Relaxed structures: Fm-3m SnF3(100) on Fm-3m LiBr(100)

2 cells of SnF3(100) on 5 of LiBr(100), with [010] along [01-3]; the film is strained by −0.9% and −0.9% in the plane and +0.2% along its normal. The learned potential PET-MAD placed the film on the substrate, for up to three pairs of terminations. DFT then relaxed up to 6 Å on each side of the interface, with the rest of the substrate held and the rest of the film rigid, and the same atoms of each slab alone.

The interface (35 Br, 60 F, 35 Li and 20 Sn atoms), relaxed in r2SCAN+rVV10:
150
Lattice="3.8478 7.6956 0 -7.6956 3.8478 0 0 0 51.2" pbc="T T F"
Br -1.922 1.92 6.575
Br -5.77 5.768 6.575
Br -1.922 5.768 6.575
Br 1.925 5.768 6.575
Br -1.922 9.615 6.575
Li -7.694 3.849 6.81
Li -3.846 3.849 6.81
Li 0.002 3.849 6.81
Li -3.846 7.697 6.81
Li 0.002 7.697 6.81
Li -1.912 1.931 9.289
Li -5.76 5.779 9.289
Li -1.912 5.779 9.289
Li 1.936 5.779 9.289
Li -1.912 9.627 9.289
Br -3.846 3.845 9.373
Br 0.002 3.845 9.373
Br -3.846 7.692 9.373
Br 0.002 7.692 9.373
Br -3.846 11.54 9.373
Li 0 0 12.056
Br -1.924 1.924 12.056
Li -3.848 3.848 12.056
Li 0 3.848 12.056
Br -5.772 5.772 12.056
Br -1.924 5.772 12.056
Br 1.924 5.772 12.056
Li -3.848 7.696 12.056
Li 0 7.696 12.056
Br -1.924 9.62 12.056
Br 0 0 14.776
Li -1.924 1.924 14.776
Br -3.848 3.848 14.776
Br 0 3.848 14.776
Li -5.772 5.772 14.776
Li -1.924 5.772 14.776
Li 1.924 5.772 14.776
Br -3.848 7.696 14.776
Br 0 7.696 14.776
Li -1.924 9.62 14.776
Li 0 0 17.497
Br -1.924 1.924 17.497
Li -3.848 3.848 17.497
Li 0 3.848 17.497
Br -5.772 5.772 17.497
Br -1.924 5.772 17.497
Br 1.924 5.772 17.497
Li -3.848 7.696 17.497
Li 0 7.696 17.497
Br -1.924 9.62 17.497
Br 0.013 3.865 20.089
Li -1.906 1.9 20.219
Br -3.847 3.841 20.239
Li -5.754 5.744 20.234
Li -1.935 5.8 20.238
Li -1.965 9.604 20.228
Br -3.851 11.531 20.244
Li 1.986 5.777 20.255
Br -3.838 7.67 20.256
Br 0.013 7.702 20.263
Li 0.071 3.844 22.527
Br -1.819 2.046 22.926
Li -3.846 3.874 22.881
Li 0.042 7.682 22.939
Br -1.799 5.705 23.022
Br 1.889 5.673 23.023
Br -5.845 5.788 22.951
Br -1.989 9.591 22.984
Li -3.847 7.568 23.234
Li 3.749 7.662 23.193
F -4.067 4.008 24.821
F 0.306 8.088 24.841
F -3.688 7.08 25.174
F 3.315 7.505 25.175
Sn -0.272 3.82 25.902
F -1.667 2.099 26.238
Sn -4.04 5.451 26.184
Sn 1.701 7.82 26.216
Sn -1.369 9.724 26.163
F -5.961 5.786 26.293
F -2.07 5.009 26.372
F 1.035 5.988 26.472
F -4.385 3.765 27.305
F 0.134 8.56 27.319
F -3.802 6.383 27.904
F 2.631 7.666 27.935
F -0.27 3.756 28.103
F -2.351 9.502 28.14
F -0.893 1.877 30.122
F 1.57 3.205 30.125
F -5.543 3.75 30.116
Sn -0.327 3.772 30.12
F -2.23 4.332 30.113
Sn -4.175 5.698 30.124
F 0.229 5.674 30.116
F -2.817 7.648 30.122
Sn 1.597 7.622 30.124
F -0.354 8.977 30.125
Sn -2.251 9.544 30.12
F -4.154 10.103 30.113
F -0.328 3.768 32.108
F -2.252 9.54 32.108
F -4.17 5.691 32.489
F 1.602 7.614 32.489
F -1.695 1.827 34.468
F -4.741 3.801 34.475
Sn -0.327 3.774 34.476
F -2.278 5.129 34.477
Sn -4.175 5.696 34.472
F 1.03 5.725 34.475
F -6.078 6.255 34.465
F 3.494 7.053 34.477
F -3.619 7.598 34.468
Sn 1.597 7.62 34.472
F -0.306 8.179 34.465
Sn -2.251 9.546 34.476
F -4.176 5.692 36.461
F 1.596 7.616 36.461
F -0.322 3.767 36.841
F -2.246 9.538 36.841
F -0.893 1.877 38.827
F 1.57 3.205 38.829
F -5.543 3.75 38.82
Sn -0.327 3.772 38.825
F -2.23 4.332 38.817
Sn -4.175 5.698 38.828
F 0.229 5.674 38.82
F -2.817 7.648 38.827
Sn 1.597 7.622 38.828
F -0.354 8.977 38.829
Sn -2.251 9.544 38.825
F -4.154 10.103 38.817
F -0.339 3.765 40.853
F -3.983 4.755 40.9
F 1.789 6.679 40.9
F -2.263 9.537 40.853
F -1.291 1.266 42.224
F -3.215 7.038 42.224
F -5.89 6.158 42.286
F -0.119 8.082 42.286
Sn -4.122 5.317 42.795
Sn 1.65 7.241 42.795
Sn -0.241 3.278 42.979
F -2.331 4.444 43.018
Sn -2.165 9.049 42.979
F -4.255 10.216 43.018
F -5.035 3.557 43.085
F 0.736 5.481 43.085
F -4.269 5.942 44.595
F 1.503 7.866 44.595

The strained slab of Fm-3m SnF3(100) alone (60 F and 20 Sn atoms), relaxed in r2SCAN+rVV10:
80
Lattice="3.8478 7.6956 0 -7.6956 3.8478 0 0 0 33.6" pbc="T T F"
F -4.094 5.486 6.659
F 1.672 7.404 6.659
F -1.408 2.018 8.227
F -3.328 7.793 8.228
Sn -0.414 4.172 8.302
F -6.036 6.882 8.283
F -0.267 8.801 8.285
Sn -2.338 9.942 8.302
Sn -4.235 6.017 8.48
Sn 1.535 7.938 8.479
F -2.46 5.173 8.947
F 3.308 7.091 8.946
F -5.127 4.282 8.999
F 0.641 6.202 8.999
F -0.322 3.75 10.414
F -4.362 6.545 10.376
F 1.406 8.465 10.375
F -2.246 9.522 10.414
F -0.899 1.829 12.448
F -5.549 3.703 12.442
Sn -0.333 3.724 12.446
F -2.236 4.284 12.439
F 0.223 5.626 12.442
Sn -4.181 5.65 12.449
F -2.823 7.601 12.448
Sn 1.591 7.574 12.449
Sn -2.257 9.496 12.446
F -4.16 10.055 12.439
F 1.564 3.157 12.45
F -0.36 8.929 12.45
F -0.334 3.72 14.434
F -2.258 9.492 14.434
F -4.176 5.643 14.815
F 1.596 7.567 14.815
F -1.701 1.779 16.794
Sn -0.333 3.726 16.802
F -4.747 3.753 16.8
F -2.284 5.081 16.803
Sn -4.181 5.648 16.798
F 1.024 5.677 16.8
F -6.084 6.208 16.791
F 3.488 7.005 16.803
F -3.625 7.55 16.794
Sn 1.59 7.572 16.798
F -0.312 8.132 16.791
Sn -2.257 9.498 16.802
F -4.182 5.644 18.786
F 1.589 7.568 18.786
F -0.328 3.719 19.167
F -2.252 9.49 19.167
F -5.549 3.703 21.146
F -2.236 4.284 21.143
F 0.223 5.626 21.146
F -4.16 10.055 21.143
F -0.899 1.829 21.152
F 1.564 3.157 21.155
Sn -0.333 3.724 21.15
Sn -4.181 5.65 21.154
F -2.823 7.601 21.152
Sn 1.591 7.574 21.154
F -0.36 8.929 21.155
Sn -2.257 9.496 21.15
F -0.345 3.717 23.179
F -3.989 4.707 23.226
F 1.782 6.631 23.226
F -2.269 9.489 23.179
F -1.297 1.218 24.55
F -5.896 6.11 24.612
F -3.221 6.99 24.55
F -0.125 8.034 24.612
Sn -4.128 5.269 25.121
Sn 1.644 7.193 25.121
Sn -0.248 3.23 25.304
F -2.337 4.396 25.344
Sn -2.172 9.002 25.304
F -4.261 10.168 25.344
F -5.042 3.509 25.41
F 0.73 5.433 25.41
F -4.275 5.894 26.921
F 1.497 7.818 26.921
